Relaxed point defects in SbBiO4 (C2/c)

Each is one defect in a periodic cell, named by the atoms that it adds and removes. Nearby atoms may have rearranged, and its site needn't be the most stable one. Unless it was free, the lattice is the bulk crystal's, which may come from another functional.

Sb in place of one O atom (Bi10O39Sb11, charge +7), loosely relaxed in r2SCAN:
60
Lattice="7.4614 2.4584 -5.3029 -6.0274 7.3752 -0.0137 4.5934 7.3752 5.3303" pbc="T T T"
O 2.952 7.447 -4.701
Bi 6.679 3.489 -4.274
O 3.548 10.115 -3.881
O 5.18 6.862 -3.614
O 8.178 5.053 -2.966
Sb 3.956 8.244 -2.982
Sb 3.608 3.703 -2.768
O 5.485 4.352 -2.554
O 5.544 9.239 -2.521
O -0.5 7.05 -2.396
O 2.405 9.086 -2.055
Sb 3.026 10.958 -2.04
O 2.619 5.126 -1.761
O 8.679 7.445 -1.633
Bi 6.165 6.068 -1.478
O -3.41 7.513 -1.521
O 4.236 12.307 -1.361
Bi 0.434 3.655 -1.254
Bi 6.486 10.89 -1.314
O 3.976 2.647 -1.151
O 4.163 7.296 -1.239
Bi 0.174 8.733 -1.148
O -1.979 5.102 -0.9
O 1.848 11.339 -0.506
O 1.122 1.878 -0.366
O 1.239 7.007 -0.309
O 7.176 9.201 -0.19
Sb 2.992 6.182 -0.062
O 4.453 10.015 -0.132
O -1.287 2.725 -0.04
Sb 8.991 8.442 0.041
Sb -3.045 8.774 -0.047
O 4.805 5.351 0.177
O -1.273 7.946 0.267
O 4.793 15.093 0.257
O 1.905 4.806 0.911
Sb 3.031 10.666 0.937
O 7.902 12.117 0.885
O 1.625 9.388 1.106
O 1.888 14.551 1.126
Bi -0.331 6.178 1.175
Bi 5.765 8.517 1.322
O -2.602 9.986 1.449
Bi -0.525 11.129 1.423
Bi 5.478 13.488 1.482
O 9.27 9.68 1.566
O 3.344 7.185 1.655
O 3.462 12.33 1.754
O 6.377 10.34 2.314
Sb 2.354 3.881 2.566
O 0.504 7.545 2.627
O 3.772 9.701 2.57
O 0.552 12.669 2.633
Sb 2.206 8.412 2.743
Sb 2.273 13.605 2.832
O -1.874 11.928 2.937
O 1.108 9.961 3.636
Bi -0.997 13.524 4.083
O 2.682 7.444 4.386
Sb 1.587 10.993 5.278

Sb in place of one O atom (Bi10O39Sb11, charge -1), loosely relaxed in r2SCAN:
60
Lattice="7.4614 2.4584 -5.3029 -6.0274 7.3752 -0.0137 4.5934 7.3752 5.3303" pbc="T T T"
Bi 7.105 3.802 -3.963
O 4.718 7.225 -3.669
O 4.723 2.303 -3.635
O 1.998 7.761 -2.924
O 8.035 5.36 -2.802
Sb 3.644 3.737 -2.74
Sb 3.734 8.629 -2.697
O 5.327 4.734 -2.63
O 5.498 9.479 -2.532
O -0.438 6.868 -2.414
O 2.572 5.117 -1.748
Bi 6.544 6.76 -1.722
O 2.701 9.931 -1.703
O 8.808 7.488 -1.568
Bi 0.323 3.666 -1.414
Bi 0.459 8.605 -1.433
Bi 6.342 10.948 -1.188
O 3.948 2.711 -1.091
O 4.152 7.489 -1.042
O 4.282 12.444 -1.033
O -1.975 5.188 -0.868
Sb 0.249 11.657 -0.534
O 1.209 2.045 -0.204
O 1.315 7.022 -0.205
O 7.217 9.129 -0.215
O 7.255 14.259 -0.243
Sb -3.007 8.677 -0.066
Sb -2.992 3.7 0.006
Sb 3.033 6.105 -0.032
Sb 9.078 8.561 0.088
Sb 3.003 11.104 0.061
O -1.178 2.982 0.23
O -1.162 8.036 0.186
O 4.728 10.147 0.224
O 4.601 5.11 0.309
O 4.871 15.255 0.289
O -4.011 7.221 0.904
O 7.959 12.075 0.867
O 1.883 4.816 1.04
O 2.144 14.443 1.02
O 1.996 9.55 1.06
Bi -0.348 6.3 1.172
Bi 5.661 13.528 1.319
Bi 5.61 8.538 1.383
O -2.686 9.735 1.588
O 3.406 7.174 1.652
O 3.454 12.009 1.903
Bi -0.282 10.68 2.051
O 6.463 10.305 2.354
O 0.542 7.739 2.534
Sb -3.656 11.086 2.64
O 0.564 12.714 2.575
Sb 2.343 8.509 2.672
Sb 2.359 13.491 2.728
O 4.147 9.264 2.941
O -1.962 11.996 2.905
O 1.498 10.063 3.643
O 1.323 14.981 3.607
Bi -0.998 13.535 4.045
O 2.606 7.525 4.38

Sb in place of one O atom (Bi10O39Sb11, charge -3), loosely relaxed in r2SCAN:
60
Lattice="7.4614 2.4584 -5.3029 -6.0274 7.3752 -0.0137 4.5934 7.3752 5.3303" pbc="T T T"
Bi 6.855 3.864 -4.11
O 4.735 2.24 -3.597
O 4.708 6.908 -3.637
O 7.481 5.777 -3.159
O 1.943 7.747 -2.92
Sb 3.82 8.379 -2.787
Sb 3.721 3.68 -2.645
Sb 9.7 6.154 -2.633
O -0.502 6.871 -2.49
O 5.731 9.023 -2.484
O 5.491 4.434 -2.381
Sb 2.778 10.649 -2.145
O 2.714 5.095 -1.697
O 8.637 7.653 -1.625
Bi 0.376 8.563 -1.43
Bi 6.282 10.829 -1.44
Bi 0.445 3.626 -1.329
Bi 6.412 6.182 -1.309
O 4.04 2.661 -0.977
O 4.097 7.494 -0.985
O -2.188 5.255 -0.834
O 1.309 7.007 -0.257
O 4.204 12.728 -0.262
O 7.135 14.21 -0.211
O 1.307 2.065 -0.099
O -1.337 2.949 -0.108
O 7.236 9.378 -0.106
Sb 3.048 6.15 -0.01
O -1.168 7.695 0.043
Sb -2.925 8.568 -0.005
Sb 9.03 8.583 0.043
O 1.277 12.037 -0.013
O 4.781 5.326 0.225
O 4.834 10.194 0.321
O 4.83 15.282 0.286
Sb 3.093 11.21 0.367
O -3.874 6.963 0.699
O 1.986 4.802 0.922
O 8.062 11.991 0.928
O 2.032 9.63 1.029
O 2.043 14.521 1.018
Bi -0.248 6.089 1.192
Bi 5.614 13.436 1.322
Bi 5.692 8.571 1.398
Bi -0.402 11.135 1.392
O -2.31 9.513 1.59
O 3.338 7.191 1.69
O 3.226 11.925 2.151
O 0.522 7.749 2.402
O 6.527 10.265 2.484
O 0.481 12.822 2.541
Sb 2.288 8.581 2.664
Sb 2.26 13.578 2.769
O 4.138 9.306 2.925
O -1.909 11.951 2.852
O 1.3 15.122 3.535
O 1.152 10.001 3.554
Bi -1.086 13.509 4.07
O 2.537 7.589 4.358
Sb 1.472 11.034 5.217

Sb in place of one O atom (Bi10O39Sb11, charge +2, atomic moments summing to 0.8 μB), loosely relaxed in r2SCAN:
60
Lattice="7.4614 2.4584 -5.3029 -6.0274 7.3752 -0.0137 4.5934 7.3752 5.3303" pbc="T T T"
Sb 4.474 6.148 -5.282
Bi 7.186 3.812 -3.997
O 4.715 2.24 -3.581
O 4.715 7.192 -3.616
O 1.941 7.812 -2.9
O 7.99 5.388 -2.76
Sb 3.684 3.693 -2.658
Sb 3.691 8.628 -2.688
O 5.464 9.455 -2.509
O -0.453 6.861 -2.407
O 5.523 4.434 -2.314
Bi 6.615 7.234 -1.837
O 2.664 5.136 -1.715
O 2.65 9.978 -1.674
O 8.894 7.526 -1.587
Bi 0.331 8.669 -1.531
Bi 0.329 3.673 -1.403
Bi 6.313 10.881 -1.164
O 3.952 2.671 -1.028
O 4.159 7.517 -1.013
O 4.185 12.377 -1.001
O -2.002 5.146 -0.931
O 10.045 10.007 -0.902
Sb 6.309 4.831 -0.487
O 1.326 7.117 -0.273
O 7.191 9.053 -0.282
O 1.214 2.052 -0.218
O 7.274 14.247 -0.211
Sb -3.029 8.631 -0.069
Sb 3.028 6.157 -0.03
Sb 3.055 11.026 0.047
O -1.162 8.048 0.132
Sb 9.114 8.56 0.108
O -1.184 2.976 0.236
O 4.767 10.096 0.234
O 4.897 15.235 0.277
O 4.587 5.093 0.413
O -4.049 7.209 0.914
O 1.918 4.834 1.029
Bi -0.269 6.338 0.972
O 8.09 12.053 0.975
O 2.138 14.439 0.981
O 1.959 9.646 1.069
Bi 5.693 13.525 1.348
Bi 5.638 8.521 1.497
O -2.697 9.655 1.619
O 3.381 7.189 1.667
O 3.424 12.023 1.793
Bi -0.268 10.614 1.894
O 6.48 10.32 2.381
O 0.57 12.638 2.351
O 0.498 7.776 2.457
Sb -3.68 11.031 2.625
Sb 2.308 8.521 2.691
Sb 2.335 13.469 2.677
O 4.1 9.307 2.936
O -1.902 11.764 2.972
O 1.333 10.025 3.645
O 1.274 14.921 3.592
Bi -1.039 13.436 4.009

Sb in place of one O atom (Bi10O39Sb11, charge +4, atomic moments summing to 0.8 μB), loosely relaxed in r2SCAN:
60
Lattice="7.4614 2.4584 -5.3029 -6.0274 7.3752 -0.0137 4.5934 7.3752 5.3303" pbc="T T T"
Bi 7.107 3.774 -3.951
O 4.477 7.097 -3.594
O 4.78 2.207 -3.505
O 1.838 7.94 -2.911
O 8.06 5.357 -2.734
Sb 3.594 8.741 -2.727
Sb 3.699 3.672 -2.638
O 5.471 9.262 -2.467
O 5.482 4.48 -2.426
O -0.473 6.845 -2.381
Bi 5.619 6.52 -1.788
O 2.713 5.179 -1.739
O 2.688 10.094 -1.629
O 8.795 7.433 -1.528
Bi 0.313 3.632 -1.363
Bi 0.282 8.595 -1.365
Bi 6.491 10.854 -1.293
O 3.867 7.629 -1.023
O 4.009 2.728 -0.917
O 3.992 12.625 -0.94
O -2.069 5.106 -0.837
Sb 2.055 13.089 -0.556
O 1.201 2.034 -0.179
O 1.159 6.944 -0.21
O 7.223 14.199 -0.24
Sb -3.028 8.636 -0.062
O 7.306 9.228 -0.106
Sb 2.918 6.166 0.006
Sb 8.989 13.401 -0.016
O 4.784 5.499 0.101
Sb 9.168 8.683 0.094
O -1.249 7.856 0.18
O 4.93 10.066 0.238
O 4.885 15.208 0.2
O -1.231 2.955 0.27
Sb 3.148 10.682 0.255
O 1.948 4.711 0.933
O -4.077 7.21 0.872
O 8.007 11.963 0.942
O 1.863 9.441 0.987
O 2.291 14.418 0.991
Bi -0.404 6.182 1.191
Bi -0.501 11.184 1.233
Bi 5.717 13.557 1.39
Bi 5.778 8.516 1.532
O -2.608 9.632 1.649
O 3.306 7.114 1.708
O 3.393 11.976 1.842
O 0.578 12.752 2.345
Sb 2.409 3.687 2.518
O 6.517 10.252 2.528
O 0.533 7.599 2.56
Sb 2.284 8.494 2.696
O -1.87 11.883 2.748
O 4.053 9.374 2.793
Sb 2.352 13.437 2.803
O 1.256 9.939 3.603
O 1.31 14.973 3.563
Bi -0.995 13.459 4.04
O 2.685 7.602 4.418

Sb in place of one O atom (Bi10O39Sb11, charge +6, atomic moments summing to 0.8 μB), loosely relaxed in r2SCAN:
60
Lattice="7.4614 2.4584 -5.3029 -6.0274 7.3752 -0.0137 4.5934 7.3752 5.3303" pbc="T T T"
O 2.901 7.317 -4.944
Bi 6.709 3.5 -4.277
O 3.468 9.898 -4.144
O 5.064 6.878 -3.612
Sb 3.889 8.276 -2.989
O 8.167 5.103 -2.93
Sb 3.638 3.704 -2.736
O 5.511 4.36 -2.516
O 5.48 9.284 -2.524
O -0.49 7.096 -2.408
O 2.117 8.772 -2.408
Sb 3.013 10.996 -1.999
O 2.664 5.165 -1.761
O 8.713 7.544 -1.686
Bi 6.142 6.118 -1.475
Bi 6.431 10.899 -1.287
Bi 0.455 3.686 -1.225
O 4.149 7.383 -1.182
O 4.178 12.416 -1.23
O 3.962 2.692 -1.064
Bi 0.217 8.718 -1.118
O -1.981 5.126 -0.908
O 10.095 9.968 -0.876
O 1.123 1.894 -0.35
O 1.834 11.364 -0.42
O 1.217 6.969 -0.249
O 7.171 9.208 -0.172
O -1.268 2.789 0.012
Sb 3.004 6.195 -0.048
Sb 8.997 8.468 0.044
Sb -3.051 8.723 -0.047
O 4.562 10.023 0.021
O 4.834 5.382 0.184
O -1.293 7.865 0.226
O 4.802 15.134 0.222
O 1.979 4.752 0.893
O 7.954 12.069 0.887
Sb 3.071 10.684 0.982
O 1.689 9.363 1.082
O 1.937 14.501 1.061
Bi -0.354 6.169 1.216
Bi 5.788 8.533 1.387
Bi -0.505 11.118 1.392
Bi 5.529 13.58 1.48
O 9.275 9.65 1.622
O -2.641 9.833 1.561
O 3.334 7.163 1.693
O 3.536 12.33 1.807
O 6.402 10.354 2.366
Sb 2.377 3.881 2.594
O 0.453 7.603 2.606
O 3.767 9.702 2.626
O 0.599 12.651 2.575
Sb 2.191 8.409 2.748
Sb 2.307 13.618 2.808
O -1.833 11.908 2.904
O 1.111 9.968 3.603
O 1.199 14.962 3.679
Bi -0.934 13.497 4.067
Sb 1.573 10.986 5.24

Sb in place of one O atom (Bi10O39Sb11, charge -2, atomic moments summing to 0.8 μB), loosely relaxed in r2SCAN:
60
Lattice="7.4614 2.4584 -5.3029 -6.0274 7.3752 -0.0137 4.5934 7.3752 5.3303" pbc="T T T"
Bi 6.812 3.822 -4.177
O 4.746 2.249 -3.611
O 4.723 6.944 -3.635
O 7.573 5.754 -3.129
O 1.953 7.759 -2.88
Sb 3.83 8.402 -2.762
Sb 3.724 3.685 -2.653
Sb 9.695 6.093 -2.648
O -0.523 6.893 -2.47
O 5.723 9.084 -2.465
O 5.497 4.459 -2.427
Sb 2.724 10.684 -2.16
O 2.712 5.081 -1.679
O 8.703 7.595 -1.628
Bi 0.349 8.535 -1.39
Bi 6.377 10.846 -1.382
Bi 0.448 3.645 -1.341
Bi 6.409 6.168 -1.311
O 4.059 2.644 -0.999
O 4.084 7.494 -0.967
O -2.193 5.271 -0.844
O 4.225 12.743 -0.318
O 1.291 6.963 -0.229
O 7.135 14.214 -0.215
O 1.275 2.055 -0.137
O -1.32 2.992 -0.069
O 7.257 9.343 -0.119
Sb 3.044 6.13 0.008
Sb -2.962 8.578 -0.033
Sb 9.05 8.559 0.043
O 1.268 12.018 -0.019
O -1.176 7.75 0.111
O 4.786 5.313 0.222
O 4.854 10.215 0.304
O 4.853 15.298 0.309
Sb 3.114 11.222 0.357
O -3.896 6.993 0.713
O 8.052 12.006 0.924
O 1.996 4.756 0.959
O 2.05 9.632 1.017
O 2.047 14.503 1.007
Bi -0.274 6.081 1.22
Bi 5.618 13.465 1.323
Bi 5.676 8.577 1.399
Bi -0.394 11.116 1.372
O -2.452 9.601 1.573
O 3.348 7.174 1.703
O 3.248 11.951 2.13
O 0.542 7.735 2.421
O 6.531 10.27 2.473
O 0.466 12.79 2.526
Sb 2.302 8.583 2.657
Sb 2.245 13.572 2.756
O 4.136 9.319 2.92
O -1.957 11.883 2.853
O 1.281 15.11 3.519
O 1.173 9.998 3.564
Bi -1.109 13.483 4.031
O 2.543 7.587 4.363
Sb 1.477 11.051 5.224

Sb in place of one Bi atom (Bi9O40Sb11, charge +2), loosely relaxed in r2SCAN:
60
Lattice="7.4614 2.4584 -5.3029 -6.0274 7.3752 -0.0137 4.5934 7.3752 5.3303" pbc="T T T"
O 3.303 9.669 -4.321
Sb 7.121 4.055 -3.977
O 4.849 2.275 -3.638
O 4.727 7.188 -3.644
O 7.973 5.364 -2.836
O 1.923 7.801 -2.833
Sb 3.753 3.667 -2.668
Sb 3.706 8.593 -2.639
O 5.653 4.44 -2.532
O -0.514 6.929 -2.47
O 5.497 9.387 -2.465
O 2.761 5.099 -1.702
O 8.72 7.54 -1.669
O 2.672 10.011 -1.66
Bi 0.346 3.669 -1.444
Bi 0.37 8.551 -1.328
Bi 6.386 11.002 -1.321
Bi 6.399 6.124 -1.218
O 4.019 2.646 -0.976
O -1.967 5.081 -0.975
O 4.059 7.552 -0.958
O 4.032 12.479 -0.978
O 1.215 6.896 -0.207
O 7.264 9.384 -0.17
O 1.236 11.852 -0.176
O 7.218 14.3 -0.187
O 1.102 1.992 -0.13
Sb 3.016 6.125 0.003
Sb -3.031 8.597 0.001
Sb 9.055 8.598 0.006
Sb 3.027 11.059 0.014
Sb 8.999 13.538 0.008
O -1.217 2.907 0.195
O 4.828 5.331 0.178
O -1.248 7.808 0.196
O 4.819 10.278 0.206
O 4.807 15.182 0.182
O 2.003 4.698 0.971
O 1.993 9.64 0.977
O 8.053 12.068 0.982
O 1.984 14.563 0.983
Bi -0.368 6.188 1.321
Bi 5.652 8.625 1.325
Bi 5.65 13.568 1.331
Bi -0.324 11.087 1.36
O 3.326 7.171 1.685
O -2.736 9.632 1.666
O 3.338 12.083 1.715
O 0.498 7.818 2.461
O 6.545 10.239 2.497
O 0.511 12.745 2.468
Sb 2.294 8.593 2.648
Sb -3.681 11.086 2.654
Sb 2.299 13.515 2.677
O -1.905 11.852 2.843
O 4.095 9.369 2.859
O 1.289 10.026 3.635
O 1.249 14.939 3.658
Bi -1.082 13.503 3.993
O 2.622 7.562 4.339

Sb in place of one Bi atom (Bi9O40Sb11, charge +1, atomic moments summing to 0.8 μB), relaxed in r2SCAN:
60
Lattice="7.4614 2.4584 -5.3029 -6.0274 7.3752 -0.0137 4.5934 7.3752 5.3303" pbc="T T T"
O 3.362 9.654 -4.327
Sb 7.118 4.012 -3.983
O 4.792 2.251 -3.627
O 4.739 7.186 -3.641
O 7.969 5.358 -2.852
O 1.932 7.802 -2.846
Sb 3.752 3.666 -2.668
Sb 3.716 8.598 -2.645
O 5.618 4.448 -2.523
O -0.507 6.921 -2.465
O 5.51 9.384 -2.461
O 2.751 5.098 -1.698
O 8.718 7.537 -1.668
O 2.696 10.01 -1.663
Bi 0.358 3.665 -1.416
Bi 0.375 8.56 -1.344
Bi 6.385 11.005 -1.32
Bi 6.391 6.118 -1.246
O 4.017 2.653 -0.97
O -1.977 5.087 -0.978
O 4.055 7.552 -0.969
O 4.026 12.477 -0.978
O 1.219 6.906 -0.212
O 7.249 9.372 -0.183
O 1.227 11.843 -0.187
O 7.225 14.295 -0.186
O 1.141 2.007 -0.136
Sb 3.017 6.135 0.001
Sb -3.024 8.598 0.002
Sb 9.046 8.596 0.012
Sb 3.02 11.055 0.011
Sb 9.01 13.53 0.013
O -1.208 2.913 0.205
O 4.822 5.341 0.188
O -1.232 7.821 0.191
O 4.818 10.284 0.216
O 4.802 15.177 0.19
O 2.004 4.708 0.973
O 1.994 9.64 0.984
O 8.048 12.076 0.985
O 1.985 14.554 0.978
Bi -0.367 6.195 1.314
Bi 5.659 8.63 1.331
Bi 5.654 13.562 1.335
Bi -0.331 11.1 1.357
O 3.325 7.177 1.682
O -2.723 9.636 1.674
O 3.325 12.086 1.707
O 0.497 7.821 2.456
O 6.539 10.256 2.487
O 0.503 12.752 2.47
Sb 2.295 8.591 2.655
Sb -3.694 11.079 2.653
Sb 2.296 13.521 2.671
O 4.096 9.368 2.872
O -1.915 11.853 2.853
O 1.293 10.025 3.64
O 1.258 14.942 3.654
Bi -1.087 13.5 4.008
O 2.604 7.551 4.337
